Relaxed structures: Fm-3m LaMg3(111) on R-3c AlF3(0001)

3 cells of LaMg3(111) on 4 of AlF3(0001), with [1-21] along [1-210]; the film is strained by +4.8% and +4.8% in the plane and −1.6% along its normal. The learned potential PET-MAD placed the film on the substrate, for up to three pairs of terminations. DFT then relaxed up to 6 Å on each side of the interface, with the rest of the substrate held and the rest of the film rigid, and the same atoms of each slab alone.

The interface (36 Al, 108 F, 9 La and 27 Mg atoms), relaxed in r2SCAN+rVV10:
180
Lattice="-9.5902 0 0 4.7951 -8.3054 0 0 0 44.8" pbc="T T F"
F -2.363 -6.904 6.732
F -4.76 -2.751 6.732
F 2.723 -6.011 6.941
F 0.325 -1.858 6.941
F 1.335 -8.228 7.329
F -1.063 -4.075 7.329
Al 2.224 -7.052 8.117
Al -0.174 -2.899 8.117
Al -2.379 -6.89 8.342
Al -4.777 -2.737 8.342
F -3.902 -6.656 9.145
F -4.333 -4.217 9.133
F -6.3 -2.504 9.145
F -6.731 -0.065 9.133
F 0.884 -6.622 9.228
F -1.514 -2.469 9.228
F 2.954 -8.279 9.257
F 3.282 -5.855 9.317
F -1.46 -5.789 9.29
F 0.557 -4.127 9.257
F 0.885 -1.702 9.317
F -3.857 -1.637 9.29
Al -4.873 -5.567 10.27
Al 0.04 -5.494 10.295
Al -7.271 -1.414 10.27
Al -2.357 -1.341 10.295
F -5.273 -6.929 11.349
F -0.502 -6.91 11.312
F -3.378 -5.261 11.282
F 1.463 -5.271 11.349
F -5.736 -4.387 11.317
F -0.949 -4.408 11.334
F -7.67 -2.777 11.349
F -2.899 -2.757 11.312
F -5.776 -1.108 11.282
F -0.934 -1.119 11.349
F -3.347 -0.256 11.334
F -8.133 -0.234 11.317
Al -0.01 -8.302 12.359
Al -7.184 -4.154 12.383
Al -2.408 -4.149 12.359
Al -9.582 -0.001 12.383
F -1.441 -8.033 13.413
F 3.354 -8.033 13.413
F -3.839 -7.194 13.413
F 0.956 -7.194 13.413
F -1.913 -5.537 13.413
F 2.882 -5.537 13.413
F -3.839 -3.88 13.413
F 0.956 -3.88 13.413
F -6.236 -3.041 13.413
F -1.441 -3.041 13.413
F -4.311 -1.384 13.413
F 0.484 -1.384 13.413
Al -2.398 -6.921 14.453
Al 2.398 -6.921 14.453
Al -4.795 -2.768 14.453
Al 0 -2.768 14.453
F -0.957 -6.649 15.493
F 3.839 -6.649 15.493
F -3.354 -5.809 15.493
F 1.441 -5.809 15.493
F -5.28 -4.153 15.493
F -0.485 -4.153 15.493
F -3.354 -2.496 15.493
F 1.441 -2.496 15.493
F -5.752 -1.657 15.493
F -0.957 -1.657 15.493
F -7.677 0 15.493
F -2.882 0 15.493
Al -4.795 -5.537 16.533
Al 0 -5.537 16.533
Al -7.193 -1.384 16.533
Al -2.398 -1.384 16.533
F -4.311 -6.921 17.573
F 0.484 -6.921 17.573
F -6.236 -5.264 17.573
F -1.441 -5.264 17.573
F -3.839 -4.425 17.573
F 0.957 -4.425 17.573
F -6.708 -2.768 17.573
F -1.913 -2.768 17.573
F -8.634 -1.112 17.573
F -3.839 -1.112 17.573
F -6.236 -0.273 17.573
F -1.441 -0.273 17.573
Al -2.398 -4.153 18.613
Al 2.398 -4.153 18.613
Al -4.795 0 18.613
Al 0 0 18.613
F -3.354 -8.033 19.653
F 1.441 -8.033 19.653
F -0.957 -7.194 19.653
F 3.839 -7.194 19.653
F -2.882 -5.537 19.653
F 1.913 -5.537 19.653
F -5.752 -3.88 19.653
F -0.957 -3.88 19.653
F -3.354 -3.041 19.653
F 1.441 -3.041 19.653
F -5.28 -1.384 19.653
F -0.485 -1.384 19.653
Al -2.401 -6.915 20.704
Al 2.398 -6.927 20.682
Al -4.799 -2.768 20.713
Al 0.007 -2.77 20.684
F -3.875 -6.662 21.714
F 0.96 -6.675 21.741
F -1.424 -5.781 21.722
F 3.314 -5.812 21.736
F -4.334 -4.166 21.747
F 0.539 -4.153 21.712
F -1.427 -2.533 21.749
F 0.93 -1.633 21.715
F -1.868 -0.012 21.703
F -1.918 -8.286 21.76
F -6.226 -2.447 21.766
F -3.799 -1.682 21.768
Al -4.854 -5.581 22.78
Al 0.051 -5.51 22.761
Al -7.266 -1.36 22.8
Al -2.317 -1.369 22.77
F -3.319 -5.352 23.725
F -0.944 -4.339 23.74
F -3.316 -0.192 23.726
F -0.58 -6.9 23.76
F -5.742 -4.44 23.825
F -7.739 -2.78 23.785
F -8.184 -0.242 23.829
F -5.317 -6.924 23.874
F 1.471 -5.319 23.852
F -2.836 -2.716 23.901
F -5.816 -1.06 23.88
F -0.931 -1.117 23.852
Al 0.057 -8.262 24.687
Al -2.422 -4.226 24.694
Al -7.183 -4.094 24.98
Al 4.743 -8.279 25.073
F 0.661 -4.061 25.833
F 3.058 -8.135 25.907
F 0.513 -7.127 25.945
F -1.768 -5.388 25.851
F -3.714 -4.019 25.866
F -4.334 -1.211 25.866
Mg 1.163 -2.353 26.805
Mg -3.478 -5.948 26.92
Mg -3.199 -0.089 27.183
La -5.202 -2.944 27.647
La -0.111 -5.389 27.858
La 4.64 -8.304 28.247
Mg -1.708 -8.295 28.938
Mg -1.913 -2.716 28.943
Mg 3.005 -5.596 29.008
Mg 1.404 -2.772 30.032
Mg 1.372 -8.264 30.135
Mg -3.354 -5.526 30.059
Mg -4.988 -2.765 31.073
Mg -0.204 -5.521 31.196
Mg 4.625 -8.287 31.375
La -1.79 -8.302 32.241
La 3.006 -5.534 32.241
La -1.79 -2.765 32.241
Mg 1.407 -8.303 33.238
Mg -3.388 -5.534 33.238
Mg 1.407 -2.766 33.238
Mg 4.598 -8.297 34.391
Mg -0.197 -5.529 34.391
Mg -4.992 -2.76 34.391
Mg -1.794 -8.299 35.383
Mg 3.001 -5.53 35.383
Mg -1.795 -2.762 35.383
La 1.407 -8.3 36.543
La -3.389 -5.532 36.543
La 1.407 -2.764 36.543
Mg 4.603 -8.295 37.639
Mg -0.192 -5.527 37.639
Mg -4.987 -2.759 37.639
Mg -1.79 -8.294 38.258
Mg 3.005 -5.525 38.258
Mg -1.79 -2.757 38.258

The strained slab of Fm-3m LaMg3(111) alone (9 La and 27 Mg atoms), relaxed in r2SCAN+rVV10:
36
Lattice="-9.5902 0 0 4.7951 -8.3054 0 0 0 24" pbc="T T F"
Mg 1.428 -8.236 6.399
Mg -3.367 -5.467 6.399
Mg 1.428 -2.699 6.399
La 4.621 -8.242 7.303
La -0.174 -5.473 7.303
La -4.969 -2.705 7.303
Mg -1.766 -8.23 8.1
Mg 3.03 -5.461 8.1
Mg -1.766 -2.693 8.1
Mg 1.415 -8.253 9.421
Mg -3.38 -5.485 9.421
Mg 1.415 -2.716 9.421
Mg 4.614 -8.247 10.538
Mg -0.181 -5.479 10.538
Mg -4.976 -2.71 10.538
La -1.78 -8.247 11.481
La 3.015 -5.479 11.481
La -1.78 -2.71 11.481
Mg 1.417 -8.247 12.479
Mg -3.378 -5.479 12.479
Mg 1.417 -2.71 12.479
Mg 4.608 -8.242 13.631
Mg -0.187 -5.473 13.631
Mg -4.982 -2.705 13.631
Mg -1.785 -8.244 14.624
Mg 3.01 -5.475 14.624
Mg -1.785 -2.707 14.624
La 1.416 -8.245 15.784
La -3.379 -5.477 15.784
La 1.416 -2.708 15.784
Mg 4.613 -8.24 16.88
Mg -0.182 -5.472 16.88
Mg -4.978 -2.703 16.88
Mg -1.78 -8.238 17.498
Mg 3.015 -5.47 17.498
Mg -1.78 -2.701 17.498

The interface (36 Al, 108 F, 9 La and 27 Mg atoms), relaxed in r2SCAN+rVV10:
180
Lattice="-9.5902 0 0 4.7951 -8.3054 0 0 0 46.08" pbc="T T F"
F 2.425 -6.735 6.51
F 0.027 -2.582 6.51
Al 2.452 -6.866 8.135
Al 0.054 -2.714 8.135
F -4.001 -6.348 8.787
F -6.399 -2.195 8.787
F 3.098 -8.258 8.895
F 0.938 -6.662 8.903
F -6.295 -5.58 8.936
F -1.356 -5.573 8.857
F 0.7 -4.105 8.895
F -1.46 -2.51 8.903
F -8.692 -1.428 8.936
F -3.754 -1.42 8.857
Al -0.079 -5.516 9.933
Al -2.476 -1.363 9.933
Al -4.809 -5.612 10.037
Al -7.207 -1.459 10.037
F -5.352 -6.941 11.044
F -0.512 -6.894 11.008
F 1.435 -5.284 10.982
F -3.366 -5.192 10.97
F -5.726 -4.38 10.967
F -0.906 -4.34 11.048
F -7.749 -2.789 11.044
F -2.909 -2.741 11.008
F -0.963 -1.131 10.982
F -5.763 -1.04 10.97
F -8.123 -0.228 10.967
F -3.304 -0.188 11.048
Al 0.009 -8.269 12.039
Al 2.387 -4.186 12.048
Al -2.388 -4.117 12.039
Al -0.01 -0.033 12.048
F 3.354 -8.067 13.111
F -1.442 -8.03 13.091
F -3.843 -7.209 13.076
F 0.946 -7.163 13.108
F 2.913 -5.56 13.066
F -1.931 -5.532 13.073
F -3.839 -3.878 13.091
F 0.956 -3.914 13.111
F -6.241 -3.057 13.076
F -1.452 -3.01 13.108
F -4.329 -1.379 13.073
F 0.515 -1.407 13.066
Al -2.398 -6.921 14.135
Al 2.398 -6.921 14.135
Al -4.795 -2.768 14.135
Al 0 -2.768 14.135
F -0.957 -6.649 15.175
F 3.839 -6.649 15.175
F -3.354 -5.809 15.175
F 1.441 -5.809 15.175
F -5.28 -4.153 15.175
F -0.485 -4.153 15.175
F -3.354 -2.496 15.175
F 1.441 -2.496 15.175
F -5.752 -1.657 15.175
F -0.957 -1.657 15.175
F -7.677 0 15.175
F -2.882 0 15.175
Al -4.795 -5.537 16.215
Al 0 -5.537 16.215
Al -7.193 -1.384 16.215
Al -2.398 -1.384 16.215
F -4.311 -6.921 17.255
F 0.484 -6.921 17.255
F -6.236 -5.264 17.255
F -1.441 -5.264 17.255
F -3.839 -4.425 17.255
F 0.957 -4.425 17.255
F -6.708 -2.768 17.255
F -1.913 -2.768 17.255
F -8.634 -1.112 17.255
F -3.839 -1.112 17.255
F -6.236 -0.273 17.255
F -1.441 -0.273 17.255
Al -2.398 -4.153 18.295
Al 2.398 -4.153 18.295
Al -4.795 0 18.295
Al 0 0 18.295
F -3.354 -8.033 19.335
F 1.441 -8.033 19.335
F -0.957 -7.194 19.335
F 3.839 -7.194 19.335
F -2.882 -5.537 19.335
F 1.913 -5.537 19.335
F -5.752 -3.88 19.335
F -0.957 -3.88 19.335
F -3.354 -3.041 19.335
F 1.441 -3.041 19.335
F -5.28 -1.384 19.335
F -0.485 -1.384 19.335
Al -2.398 -6.921 20.375
Al 2.398 -6.921 20.375
Al -4.795 -2.768 20.375
Al 0 -2.768 20.375
F 0.953 -6.673 21.424
F -3.838 -6.63 21.415
F -1.435 -5.809 21.428
F 3.338 -5.794 21.413
F -4.319 -4.142 21.432
F -6.223 -2.461 21.438
F -1.46 -2.546 21.401
F 0.947 -1.655 21.413
F -3.813 -1.627 21.374
F -6.718 -0.002 21.431
F -1.846 -0.01 21.355
F 0.438 -4.16 21.454
Al -2.344 -1.369 22.388
Al -0.002 -5.574 22.491
Al -4.815 -5.539 22.474
Al -7.228 -1.377 22.491
F -2.966 -2.718 23.443
F -3.278 -0.196 23.355
F -0.515 -6.99 23.52
F -5.311 -6.937 23.452
F 1.419 -5.283 23.523
F -3.337 -5.244 23.489
F -5.759 -4.451 23.547
F -7.652 -2.781 23.507
F -0.938 -1.159 23.455
F -8.18 -0.274 23.519
F -0.991 -4.532 23.624
F -5.804 -1.098 23.595
Al -4.629 -0.101 24.432
Al -2.452 -4.027 24.467
Al 4.726 -8.287 24.585
Al 2.382 -4.149 24.607
F 3.164 -8.058 25.436
F -1.509 -2.956 25.519
F -4.198 -1.41 25.476
F -3.955 -7.161 25.585
F 0.694 -7.246 25.604
F 2.748 -5.606 25.637
F 0.907 -3.837 25.579
F 0.466 -1.353 25.6
F -3.428 -4.393 25.841
F -6.26 -3.222 25.773
Al 2.151 -7.015 26.739
Al -0.051 -2.641 26.789
F 1.072 -5.753 27.508
F -1.151 -1.401 27.504
La -3.438 -6.24 27.742
La -3.411 -2.168 27.704
La -6.926 -4.045 28.048
Mg -6.35 -0.767 28.927
Mg -0.78 -4.409 28.957
Mg 3.36 -7.64 29.087
Mg 0.507 -1.687 30.228
Mg 0.434 -7.127 30.271
Mg -4.392 -4.28 30.323
Mg -2.798 -7.131 31.074
Mg -2.759 -1.546 31.128
Mg 1.916 -4.41 31.288
La -1.271 -4.364 32.224
La -5.99 -1.63 32.19
La 3.641 -7.104 32.252
Mg 0.398 -7.106 33.324
Mg -4.397 -4.337 33.324
Mg 0.398 -1.569 33.324
Mg -2.795 -7.105 34.449
Mg 2 -4.337 34.449
Mg -2.795 -1.569 34.449
Mg 3.598 -7.107 35.471
Mg -1.197 -4.338 35.471
Mg -5.992 -1.57 35.471
La 0.397 -7.105 36.56
La -4.398 -4.337 36.56
La 0.398 -1.568 36.56
Mg -2.792 -7.109 37.998
Mg 2.004 -4.34 37.998
Mg -2.792 -1.572 37.998
Mg 3.605 -7.109 38.422
Mg -1.191 -4.341 38.422
Mg -5.986 -1.572 38.422
Mg 0.402 -7.104 39.644
Mg -4.393 -4.336 39.644
Mg 0.402 -1.567 39.644

The strained slab of Fm-3m LaMg3(111) alone (9 La and 27 Mg atoms), relaxed in r2SCAN+rVV10:
36
Lattice="-9.5902 0 0 4.7951 -8.3054 0 0 0 25.6" pbc="T T F"
La -3.173 -6.641 6.994
La 2.526 -4.396 6.999
La -3.145 -2.099 7.025
Mg 3.338 -7.489 7.909
Mg -0.85 -4.385 7.883
Mg -6.272 -1.25 7.878
Mg 0.332 -7.162 9.008
Mg 0.329 -1.626 9.009
Mg -4.473 -4.409 9.191
Mg -2.822 -7.233 10.162
Mg 1.845 -4.392 10.167
Mg -2.827 -1.561 10.203
La 3.562 -7.102 11.141
La -1.34 -4.402 11.146
La -6.033 -1.691 11.144
Mg 0.338 -7.15 12.248
Mg -4.458 -4.381 12.248
Mg 0.338 -1.613 12.248
Mg -2.855 -7.15 13.374
Mg 1.94 -4.381 13.374
Mg -2.855 -1.613 13.374
Mg 3.538 -7.151 14.396
Mg -1.258 -4.383 14.396
Mg -6.053 -1.614 14.396
La 0.337 -7.149 15.484
La -4.458 -4.381 15.484
La 0.337 -1.612 15.484
Mg -2.852 -7.153 16.922
Mg 1.943 -4.385 16.922
Mg -2.852 -1.616 16.922
Mg 3.544 -7.153 17.347
Mg -1.251 -4.385 17.347
Mg -6.046 -1.616 17.347
Mg 0.342 -7.148 18.569
Mg -4.453 -4.38 18.569
Mg 0.342 -1.611 18.569

The interface (36 Al, 108 F, 9 La and 27 Mg atoms), relaxed in r2SCAN+rVV10:
180
Lattice="-9.5902 0 0 4.7951 -8.3054 0 0 0 46.08" pbc="T T F"
F -2.363 -6.904 6.723
F -4.76 -2.751 6.723
F 2.723 -6.011 6.932
F 0.325 -1.858 6.932
F 1.335 -8.228 7.32
F -1.063 -4.075 7.32
Al 2.224 -7.052 8.107
Al -0.174 -2.899 8.107
Al -2.379 -6.89 8.333
Al -4.777 -2.737 8.333
F -3.902 -6.656 9.136
F -4.333 -4.217 9.124
F -6.3 -2.504 9.136
F -6.731 -0.065 9.124
F 2.954 -8.279 9.248
F 0.884 -6.622 9.219
F 0.557 -4.127 9.248
F -1.514 -2.469 9.219
F 3.282 -5.855 9.308
F -1.46 -5.789 9.281
F 0.885 -1.702 9.308
F -3.857 -1.637 9.281
Al -4.873 -5.567 10.261
Al 0.04 -5.494 10.286
Al -7.271 -1.414 10.261
Al -2.357 -1.341 10.286
F -5.273 -6.929 11.34
F -0.502 -6.91 11.303
F -3.378 -5.261 11.273
F 1.463 -5.271 11.34
F -5.736 -4.387 11.308
F -0.949 -4.408 11.325
F -7.67 -2.777 11.34
F -2.899 -2.757 11.303
F -5.776 -1.108 11.273
F -0.934 -1.119 11.34
F -3.347 -0.256 11.325
F -8.133 -0.234 11.308
Al -0.01 -8.302 12.35
Al -7.184 -4.154 12.373
Al -2.408 -4.149 12.35
Al -9.582 -0.001 12.373
F -1.441 -8.033 13.404
F 3.354 -8.033 13.404
F -3.839 -7.194 13.404
F 0.956 -7.194 13.404
F -1.913 -5.537 13.404
F 2.882 -5.537 13.404
F -3.839 -3.88 13.404
F 0.956 -3.88 13.404
F -6.236 -3.041 13.404
F -1.441 -3.041 13.404
F -4.311 -1.384 13.404
F 0.484 -1.384 13.404
Al -2.398 -6.921 14.444
Al 2.398 -6.921 14.444
Al -4.795 -2.768 14.444
Al 0 -2.768 14.444
F -0.957 -6.649 15.484
F 3.839 -6.649 15.484
F -3.354 -5.809 15.484
F 1.441 -5.809 15.484
F -5.28 -4.153 15.484
F -0.485 -4.153 15.484
F -3.354 -2.496 15.484
F 1.441 -2.496 15.484
F -5.752 -1.657 15.484
F -0.957 -1.657 15.484
F -7.677 0 15.484
F -2.882 0 15.484
Al -4.795 -5.537 16.524
Al 0 -5.537 16.524
Al -7.193 -1.384 16.524
Al -2.398 -1.384 16.524
F -4.311 -6.921 17.564
F 0.484 -6.921 17.564
F -6.236 -5.264 17.564
F -1.441 -5.264 17.564
F -3.839 -4.425 17.564
F 0.957 -4.425 17.564
F -6.708 -2.768 17.564
F -1.913 -2.768 17.564
F -8.634 -1.112 17.564
F -3.839 -1.112 17.564
F -6.236 -0.273 17.564
F -1.441 -0.273 17.564
Al -2.398 -4.153 18.604
Al 2.398 -4.153 18.604
Al -4.795 0 18.604
Al 0 0 18.604
F -3.354 -8.033 19.644
F 1.441 -8.033 19.644
F -0.957 -7.194 19.644
F 3.839 -7.194 19.644
F -2.882 -5.537 19.644
F 1.913 -5.537 19.644
F -5.752 -3.88 19.644
F -0.957 -3.88 19.644
F -3.354 -3.041 19.644
F 1.441 -3.041 19.644
F -5.28 -1.384 19.644
F -0.485 -1.384 19.644
Al -2.393 -6.921 20.698
Al 2.407 -6.925 20.679
Al -4.805 -2.762 20.689
Al -0.007 -2.773 20.678
F 0.954 -6.674 21.71
F -6.221 -5.816 21.709
F -4.287 -4.157 21.686
F 0.502 -4.157 21.724
F -6.271 -2.48 21.707
F -1.442 -2.509 21.74
F -3.832 -1.648 21.716
F 0.919 -1.646 21.713
F -1.879 -0.001 21.722
F -1.923 -8.304 21.756
F -3.821 -6.634 21.751
F -1.412 -5.822 21.765
Al -4.794 -5.508 22.767
Al 0.065 -5.543 22.771
Al -7.272 -1.395 22.779
Al -2.384 -1.363 22.768
F -5.744 -4.335 23.711
F -3.414 -0.239 23.743
F 1.536 -5.334 23.777
F -3.364 -5.185 23.84
F -0.879 -4.404 23.84
F -7.732 -2.774 23.841
F -2.934 -2.761 23.777
F -5.79 -1.224 23.808
F -8.185 -0.274 23.827
F -0.423 -6.891 23.881
F -5.258 -6.842 23.873
F -0.983 -1.124 23.88
Al -2.309 -4.101 24.787
Al -4.885 -0.1 24.753
Al -7.165 -4.16 24.863
Al 4.698 -8.229 25.008
F 3.043 -8.002 25.779
F -1.31 -7.944 25.892
F 0.851 -4.083 25.851
F -2.274 -5.345 25.994
F -1.974 -2.914 26.006
F -4.115 -1.071 25.951
La -2.861 -7.105 27.496
La -2.361 -1.097 27.568
La 2.009 -4.37 27.884
Mg -4.289 -4.121 28.966
Mg 0.643 -1.507 29.049
Mg 0.352 -7.061 29.092
Mg 3.715 -6.916 30.048
Mg -5.894 -1.457 30.018
Mg -1.074 -4.132 30.083
Mg -2.633 -6.922 30.961
Mg -2.727 -1.352 31.027
Mg 2.101 -4.102 31.18
La 0.546 -6.87 32.231
La -4.253 -4.143 32.16
La 0.487 -1.306 32.182
Mg 3.72 -6.894 33.236
Mg -1.075 -4.126 33.236
Mg -5.871 -1.357 33.236
Mg -2.672 -6.891 34.362
Mg 2.123 -4.122 34.362
Mg -2.672 -1.354 34.362
Mg 0.523 -6.891 35.384
Mg -4.272 -4.122 35.384
Mg 0.523 -1.354 35.384
La 3.72 -6.895 36.473
La -1.076 -4.126 36.473
La -5.871 -1.358 36.473
Mg -2.673 -6.886 37.91
Mg 2.122 -4.118 37.91
Mg -2.673 -1.349 37.91
Mg 0.524 -6.884 38.335
Mg -4.271 -4.115 38.335
Mg 0.524 -1.347 38.335
Mg 3.723 -6.891 39.557
Mg -1.072 -4.123 39.557
Mg -5.868 -1.354 39.557
